Relaxed structures from a DFT study of Ga on As's site at the Ga core of the 90° Shockley partial in GaAs (F-43m)

They can include metastable forms and reference structures, such as a clean host or a free molecule. Learned potentials proposed many of the starting structures, and made any amorphous part.

The defect in the dipole's cell (As287Ga289, charge -2), relaxed in r2SCAN:
576
Lattice="19.6274 -19.6999 0.0151 21.968 19.6999 -0.0305 0 0 16.0337" pbc="T T T"
As 20.43 -16.827 0.011
Ga 22.722 -15.993 0.013
As 15.681 -13.532 0.01
As 22.621 -13.535 0.009
Ga 18.004 -12.709 0.012
As 10.99 -10.268 0.029
As 17.971 -10.249 0.007
Ga 20.289 -9.432 0.006
As 20.325 -6.973 0.005
As 27.2 -6.991 -0.002
Ga 22.64 -6.151 0.002
Ga 29.502 -6.203 0.017
Ga 8.617 -6.107 0.002
Ga 15.703 -6.139 0.003
As 8.485 -3.66 0.016
As 15.848 -3.684 0.001
As 22.765 -3.69 0
As 29.559 -3.744 0.01
Ga 3.804 -2.874 0.002
Ga 18.196 -2.871 0.005
As 18.537 -0.424 0.001
Ga 1.106 0.41 0.025
Ga 7.895 0.393 0.044
As 35.446 2.824 0.004
As 21.141 2.872 -0.004
Ga 16.633 3.744 -0.004
Ga 23.47 3.712 -0.007
Ga 37.759 3.711 -0.012
As 30.604 6.108 0.03
As 16.707 6.181 0.004
As 23.582 6.166 -0.003
Ga 18.998 6.988 -0.003
Ga 25.912 6.986 0
Ga 32.947 6.956 0.006
As 12.13 9.407 -0.014
As 19.02 9.435 0.002
As 25.95 9.444 -0.004
Ga 14.425 10.201 0.025
Ga 21.317 10.265 -0.007
Ga 28.28 10.277 0.003
As 21.279 12.719 -0.01
As 28.255 12.735 -0.016
Ga 16.684 13.462 -0.01
Ga 23.585 13.545 -0.017
As 23.46 15.999 -0.016
Ga 18.846 16.796 -0.02
As 3.438 -0.416 0.074
Ga 30.587 3.627 0.085
As 14.4 12.641 0.067
Ga 31.868 -3.016 0.213
Ga 13.883 0.605 0.259
As 32.424 -0.627 0.72
Ga 11.629 0.587 1.285
As 34.717 -0.617 1.743
As 12.242 -3.57 1.842
Ga 12.184 -6.05 1.94
As 28.789 -0.473 1.948
Ga 24.326 0.431 1.932
As 10.966 2.918 1.888
Ga 8.702 7.002 1.943
As 16.982 -16.818 2.012
Ga 19.29 -15.988 2.016
As 19.172 -13.534 2.012
As 26.042 -13.507 1.989
Ga 14.476 -12.744 2.017
Ga 21.477 -12.714 2.011
As 14.472 -10.264 2.01
As 21.44 -10.258 2.007
As 28.303 -10.263 1.988
Ga 30.611 -9.514 2
Ga 9.828 -9.385 2.03
Ga 16.805 -9.433 2.016
Ga 23.741 -9.433 2.006
As 30.602 -7.084 2.006
As 16.846 -6.966 2.019
As 23.77 -6.98 2.004
As 9.835 -6.9 2.013
Ga 19.179 -6.151 2.013
Ga 26.073 -6.174 2
As 5.028 -3.663 2.022
As 19.316 -3.691 2.019
As 26.167 -3.716 1.996
Ga 35.1 -3.036 2.006
Ga 21.647 -2.857 2.003
Ga 28.469 -2.93 2.011
Ga 14.679 -2.821 1.977
As 21.975 -0.407 1.984
Ga 17.492 0.405 2.029
Ga 39.271 0.429 1.973
As 4.238 2.866 1.998
As 17.712 2.865 2.002
As 24.637 2.877 1.986
Ga 34.16 3.571 2.011
Ga 6.493 3.749 1.96
Ga 20.013 3.697 2.002
Ga 27.009 3.678 1.996
Ga 13.206 3.806 1.966
As 27.09 6.146 1.999
As 34.107 6.066 1.998
As 13.265 6.229 1.999
As 20.126 6.153 2.002
Ga 15.568 6.977 2.008
Ga 22.433 6.991 2.001
Ga 29.44 6.956 2.04
As 15.577 9.414 2.024
As 22.472 9.448 2
As 29.467 9.439 2.012
Ga 17.866 10.237 2.007
Ga 24.79 10.279 1.998
As 17.827 12.685 2.007
As 24.765 12.737 1.994
Ga 20.114 13.521 1.996
Ga 27.091 13.577 1.992
As 19.995 15.974 1.986
Ga 22.277 16.811 1.983
As 21.951 19.27 1.988
Ga 32.886 -6.306 2.113
Ga 7.372 -2.811 2.056
As 15.206 -0.406 2.057
Ga 4.65 0.409 2.061
As 31.709 2.773 2.138
As 32.849 -3.874 2.236
As 7.033 -0.349 2.198
Ga 31.033 0.4 2.451
As 11.746 -0.366 3.63
Ga 11.199 -2.765 3.909
As 38.07 -0.434 3.914
Ga 27.646 0.411 3.903
Ga 35.693 0.41 3.881
Ga 9.857 3.785 3.92
As 9.842 6.222 3.94
As 20.441 -16.827 4.018
Ga 22.737 -16.002 4.021
As 15.68 -13.546 4.015
As 22.618 -13.547 4.014
Ga 18.003 -12.72 4.015
Ga 24.908 -12.723 4.007
As 10.988 -10.266 4.026
As 17.976 -10.261 4.013
As 24.863 -10.275 4.007
Ga 27.158 -9.481 3.996
Ga 13.31 -9.386 4.005
Ga 20.293 -9.439 4.011
As 20.332 -6.982 4.01
As 27.156 -7.046 4.004
As 13.329 -6.9 3.983
Ga 29.464 -6.335 4.01
Ga 22.642 -6.153 4.007
Ga 15.683 -6.11 4.02
Ga 8.689 -6 4.026
As 29.458 -3.919 4
As 36.226 -3.771 4.031
As 22.768 -3.697 4.002
As 15.783 -3.644 4.029
As 8.708 -3.495 4.029
Ga 3.793 -2.887 4.019
Ga 18.16 -2.851 4.017
Ga 25.078 -2.873 3.998
As 3.443 -0.427 4.018
As 25.349 -0.419 3.972
Ga 1.129 0.414 3.995
Ga 14.044 0.384 4.044
Ga 20.869 0.421 4.021
As 28.149 2.833 4.024
As 35.419 2.85 3.997
As 14.281 2.862 3.956
As 21.153 2.873 4.002
As 7.571 2.991 3.99
Ga 16.573 3.676 4
Ga 23.484 3.708 3.995
Ga 37.757 3.698 3.979
As 16.678 6.134 4.01
As 23.596 6.169 4
Ga 32.947 6.946 4.008
Ga 12.131 7.008 4.001
Ga 18.976 6.959 4.005
Ga 25.928 6.997 4.001
As 12.124 9.438 4.008
As 19.009 9.412 4.006
As 25.973 9.465 4
Ga 14.433 10.188 4.037
Ga 21.307 10.251 4.004
Ga 28.309 10.313 4.01
As 21.271 12.706 4
As 28.311 12.794 3.999
Ga 16.683 13.478 4.018
Ga 23.577 13.533 3.996
As 23.454 15.987 3.987
Ga 18.841 16.814 3.98
As 18.523 -0.406 4.074
Ga 30.571 3.618 4.132
As 30.599 6.102 4.073
As 14.417 12.619 4.077
Ga 31.667 -3.044 4.241
Ga 8.061 0.595 4.289
As 31.155 -0.639 4.768
Ga 10.298 0.579 5.341
As 28.852 -0.62 5.761
As 34.774 -0.482 5.929
Ga 39.249 0.416 5.928
As 10.935 2.912 5.905
As 16.96 -16.827 6.016
Ga 19.275 -16 6.02
As 19.162 -13.543 6.022
As 26.04 -13.506 6.024
Ga 14.513 -12.701 6.018
Ga 21.47 -12.723 6.018
As 21.432 -10.266 6.018
As 28.305 -10.264 6
As 14.49 -10.236 6.006
Ga 30.606 -9.489 6.029
Ga 9.828 -9.389 6.03
Ga 16.82 -9.423 6.014
Ga 23.733 -9.444 6.01
As 30.6 -7.057 6.038
As 16.86 -6.965 6.009
As 23.756 -6.993 6.013
As 9.834 -6.905 6.029
Ga 19.19 -6.151 6.012
Ga 26.059 -6.203 6.01
Ga 12.18 -6.052 6.009
As 26.128 -3.756 6.011
As 5.002 -3.694 6.019
As 19.325 -3.696 6.005
As 12.231 -3.565 6.008
Ga 28.425 -3.024 5.985
Ga 21.656 -2.863 6.006
Ga 35.073 -2.946 6.019
Ga 7.329 -2.83 6.015
As 21.99 -0.415 6.015
Ga 24.305 0.442 5.996
As 4.234 2.871 6.015
As 17.693 2.861 6.01
As 24.62 2.887 6.007
Ga 13.224 3.702 5.97
Ga 20.008 3.686 6.003
Ga 26.976 3.707 6.001
Ga 34.239 3.687 6.036
Ga 6.5 3.751 6.02
As 20.121 6.146 6.008
As 34.161 6.144 6.008
As 13.252 6.155 5.989
As 27.079 6.166 6.014
Ga 8.706 6.994 5.961
Ga 15.548 6.952 6.016
Ga 22.432 6.979 6.004
Ga 29.424 6.984 6.05
As 15.57 9.396 6.037
As 22.469 9.436 6.006
As 29.461 9.457 6.025
Ga 17.863 10.217 6.01
Ga 24.787 10.264 6.007
As 17.834 12.664 6.009
As 24.755 12.721 6.001
Ga 20.114 13.526 6.002
Ga 27.079 13.553 6.006
As 19.995 15.984 5.986
Ga 22.279 16.821 5.986
As 21.968 19.283 5.963
Ga 32.894 -6.294 6.091
Ga 14.638 -2.791 6.058
As 6.751 -0.413 6.099
Ga 4.473 0.4 6.059
Ga 17.317 0.413 6.071
As 32.862 -3.86 6.172
As 14.928 -0.336 6.196
As 31.909 2.825 6.152
Ga 32.549 0.444 6.458
As 10.191 -0.399 7.654
Ga 10.81 -2.8 7.934
As 25.506 -0.418 7.938
Ga 27.896 0.423 7.897
Ga 35.93 0.389 7.885
Ga 9.869 3.764 7.925
As 20.43 -16.828 8.026
Ga 22.722 -15.994 8.025
As 15.682 -13.532 8.028
As 22.621 -13.536 8.022
Ga 18.004 -12.709 8.028
Ga 24.906 -12.682 8.017
As 10.99 -10.266 8.032
As 17.971 -10.25 8.025
As 24.877 -10.236 8.016
Ga 13.317 -9.41 8.013
Ga 20.289 -9.432 8.022
Ga 27.181 -9.441 8.005
As 20.325 -6.973 8.023
As 27.2 -6.991 8.016
As 13.358 -6.94 7.995
Ga 22.641 -6.15 8.019
Ga 29.502 -6.202 8.035
Ga 8.617 -6.109 8.047
Ga 15.703 -6.139 8.015
As 36.223 -3.796 8.005
As 8.492 -3.661 8.026
As 15.846 -3.684 8.008
As 22.765 -3.69 8.017
As 29.56 -3.744 8.029
Ga 3.799 -2.877 8.042
Ga 18.195 -2.87 8.012
Ga 25.082 -2.861 8.009
As 18.537 -0.424 8.014
As 38.223 -0.438 7.966
Ga 1.106 0.41 8.035
Ga 20.852 0.422 7.998
As 35.446 2.824 8.021
As 7.626 2.877 7.998
As 21.141 2.872 8.011
As 28.185 2.86 7.982
As 14.356 2.993 8.006
Ga 16.635 3.745 8.016
Ga 23.469 3.712 8.009
Ga 37.759 3.711 8.005
As 30.604 6.109 8.048
As 9.838 6.202 7.96
As 16.707 6.182 8.021
As 23.582 6.166 8.014
Ga 12.135 6.973 7.991
Ga 18.999 6.989 8.014
Ga 25.912 6.986 8.02
Ga 32.946 6.956 8.01
As 12.13 9.407 8.002
As 19.02 9.436 8.018
As 25.95 9.444 8.017
Ga 14.425 10.201 8.041
Ga 21.317 10.265 8.011
Ga 28.28 10.277 8.034
As 21.278 12.718 8.006
As 28.254 12.736 8.021
Ga 16.684 13.462 8.007
Ga 23.584 13.544 8.008
As 23.456 15.998 7.988
Ga 18.846 16.796 7.997
As 3.436 -0.418 8.095
Ga 7.894 0.386 8.092
Ga 30.587 3.627 8.101
As 14.4 12.641 8.084
Ga 31.868 -3.016 8.231
Ga 13.877 0.607 8.288
As 32.425 -0.627 8.739
Ga 11.638 0.591 9.344
As 34.719 -0.616 9.761
As 12.26 -3.554 9.888
Ga 24.323 0.43 9.948
As 10.967 2.926 9.909
As 16.982 -16.818 10.028
Ga 19.289 -15.987 10.032
As 19.171 -13.533 10.029
As 26.043 -13.51 10.005
Ga 14.473 -12.739 10.033
Ga 21.476 -12.711 10.024
As 14.467 -10.259 10.027
As 21.439 -10.256 10.023
As 28.303 -10.261 10.005
Ga 30.612 -9.513 10.017
Ga 9.831 -9.378 10.033
Ga 16.8 -9.429 10.031
Ga 23.741 -9.433 10.023
As 30.603 -7.084 10.024
As 16.84 -6.962 10.037
As 23.769 -6.979 10.022
As 9.828 -6.915 10.048
Ga 19.174 -6.15 10.028
Ga 26.072 -6.174 10.017
Ga 12.161 -6.035 9.957
As 5.022 -3.655 10.028
As 19.307 -3.69 10.033
As 26.166 -3.715 10.014
Ga 35.102 -3.035 10.024
Ga 21.64 -2.857 10.018
Ga 28.468 -2.929 10.029
Ga 14.673 -2.82 9.985
As 28.788 -0.472 9.965
As 21.971 -0.408 10
Ga 17.494 0.405 10.044
Ga 39.275 0.429 9.989
As 4.226 2.885 10.016
As 17.715 2.866 10.019
As 24.635 2.875 10.003
Ga 34.158 3.578 10.026
Ga 6.491 3.744 9.981
Ga 20.013 3.697 10.018
Ga 27.007 3.678 10.013
Ga 13.208 3.811 9.986
As 27.088 6.144 10.017
As 34.103 6.074 10.012
As 13.267 6.233 10.016
As 20.125 6.153 10.018
Ga 8.7 7.004 9.962
Ga 15.57 6.98 10.025
Ga 22.431 6.989 10.019
As 15.578 9.417 10.041
As 22.469 9.446 10.017
As 29.468 9.439 10.036
Ga 17.867 10.239 10.024
Ga 24.785 10.278 10.021
As 17.829 12.687 10.023
As 24.765 12.735 10.013
Ga 20.115 13.523 10.013
Ga 27.091 13.586 10.041
As 20 15.976 10.001
Ga 22.285 16.813 9.999
As 21.956 19.272 10.003
Ga 32.887 -6.305 10.131
As 15.214 -0.404 10.074
Ga 4.641 0.437 10.078
Ga 29.437 6.96 10.057
Ga 7.384 -2.831 10.156
As 6.981 -0.352 10.205
As 31.708 2.775 10.155
As 32.851 -3.873 10.255
Ga 31.033 0.402 10.468
As 11.799 -0.372 11.654
Ga 11.085 -2.747 11.919
As 38.074 -0.431 11.931
Ga 27.644 0.411 11.919
Ga 35.696 0.415 11.898
Ga 9.852 3.786 11.94
As 20.436 -16.826 12.035
Ga 22.725 -15.984 12.036
As 15.677 -13.543 12.032
As 22.615 -13.534 12.03
Ga 18.001 -12.717 12.031
Ga 24.91 -12.723 12.023
As 10.98 -10.26 12.043
As 17.971 -10.258 12.03
As 24.864 -10.275 12.024
Ga 27.159 -9.48 12.014
Ga 13.3 -9.375 12.022
Ga 20.289 -9.438 12.028
As 20.327 -6.981 12.027
As 27.157 -7.044 12.021
As 13.317 -6.892 12.001
Ga 29.465 -6.335 12.027
Ga 22.639 -6.152 12.023
Ga 15.669 -6.104 12.037
Ga 8.699 -5.873 12.047
As 29.458 -3.918 12.016
As 36.232 -3.769 12.048
As 22.761 -3.696 12.019
As 15.774 -3.639 12.047
Ga 3.803 -2.885 12.038
Ga 18.149 -2.853 12.033
Ga 25.073 -2.873 12.014
As 3.443 -0.418 12.037
As 25.346 -0.419 11.989
Ga 1.135 0.415 12.013
Ga 20.865 0.418 12.039
As 28.148 2.833 12.04
As 14.294 2.877 11.973
As 21.15 2.869 12.019
As 35.417 2.856 12.014
As 7.57 2.984 12.007
Ga 16.582 3.687 12.018
Ga 23.479 3.703 12.012
Ga 37.756 3.7 11.995
As 16.683 6.142 12.027
As 9.842 6.224 11.957
As 23.59 6.161 12.016
Ga 12.131 7.009 12.018
Ga 18.979 6.964 12.022
Ga 25.919 6.99 12.018
Ga 32.945 6.956 12.025
As 12.126 9.439 12.025
As 19.01 9.415 12.023
As 25.965 9.451 12.017
Ga 21.308 10.254 12.021
Ga 28.291 10.324 12.027
As 21.272 12.709 12.017
As 28.336 12.784 12.017
Ga 16.685 13.48 12.035
Ga 23.578 13.537 12.013
As 23.458 15.992 12.004
Ga 18.848 16.816 11.997
Ga 8.741 -3.432 12.055
As 18.521 -0.408 12.09
Ga 14.058 0.407 12.06
Ga 30.57 3.622 12.149
As 30.598 6.104 12.09
Ga 14.434 10.189 12.054
As 14.419 12.62 12.094
Ga 31.667 -3.043 12.258
Ga 8.027 0.571 12.295
As 31.154 -0.638 12.784
Ga 10.29 0.565 13.305
As 28.851 -0.62 13.778
Ga 7.351 -2.819 13.941
As 34.775 -0.481 13.945
Ga 39.253 0.417 13.947
As 10.933 2.9 13.917
As 16.959 -16.826 14.034
Ga 19.274 -15.998 14.037
As 19.161 -13.541 14.039
As 26.042 -13.506 14.041
Ga 14.51 -12.697 14.036
Ga 21.469 -12.72 14.038
As 21.43 -10.264 14.035
As 28.306 -10.263 14.017
As 14.485 -10.232 14.022
Ga 30.607 -9.488 14.045
Ga 16.814 -9.42 14.032
Ga 23.732 -9.443 14.026
As 16.854 -6.962 14.025
As 23.755 -6.992 14.029
As 9.828 -6.924 14.032
Ga 26.058 -6.203 14.027
Ga 19.184 -6.15 14.029
Ga 12.158 -6.036 14.029
As 26.127 -3.755 14.027
As 5.007 -3.68 14.046
As 19.318 -3.695 14.024
As 12.246 -3.553 13.995
Ga 28.424 -3.024 14.001
Ga 21.649 -2.863 14.025
Ga 35.075 -2.945 14.035
As 21.987 -0.416 14.034
Ga 24.302 0.441 14.014
As 4.222 2.896 14.029
As 17.695 2.861 14.027
As 24.618 2.885 14.024
Ga 6.498 3.749 14.033
Ga 13.218 3.702 13.983
Ga 20.008 3.686 14.021
Ga 26.974 3.706 14.018
As 20.12 6.146 14.025
As 13.252 6.156 14.006
As 27.077 6.163 14.029
As 34.157 6.152 14.028
Ga 8.707 6.995 13.978
Ga 15.549 6.952 14.033
Ga 22.43 6.979 14.02
As 22.468 9.436 14.023
As 29.462 9.456 14.035
Ga 17.864 10.218 14.028
Ga 24.784 10.266 14.018
As 17.836 12.665 14.027
As 24.757 12.722 14.015
Ga 20.115 13.528 14.018
Ga 27.081 13.566 13.992
As 20.001 15.986 14.006
Ga 22.288 16.822 14.005
As 21.972 19.285 13.982
Ga 9.832 -9.384 14.062
As 30.601 -7.056 14.054
Ga 32.895 -6.293 14.108
Ga 14.628 -2.797 14.089
As 6.714 -0.398 14.127
Ga 4.466 0.436 14.076
Ga 17.318 0.413 14.089
Ga 34.237 3.693 14.055
Ga 29.422 6.988 14.066
As 15.571 9.397 14.054
As 32.863 -3.859 14.188
As 14.937 -0.339 14.209
As 31.909 2.827 14.168
Ga 32.549 0.446 14.474
As 10.185 -0.401 15.635
Ga 10.802 -2.801 15.897
Ga 27.896 0.422 15.914
Ga 35.929 0.389 15.902
Ga 9.872 3.762 15.933
Ga 24.906 -12.682 16.032
As 24.877 -10.236 16.032
Ga 13.317 -9.411 16.034
Ga 27.181 -9.441 16.021
As 13.359 -6.942 16.003
As 36.223 -3.796 16.021
Ga 25.082 -2.861 16.026
As 25.506 -0.419 15.954
As 38.223 -0.438 15.983
Ga 20.852 0.422 16.018
As 7.627 2.882 16.018
As 28.185 2.86 15.999
As 14.353 2.993 16.02
As 9.839 6.2 15.976
Ga 12.135 6.973 16.007
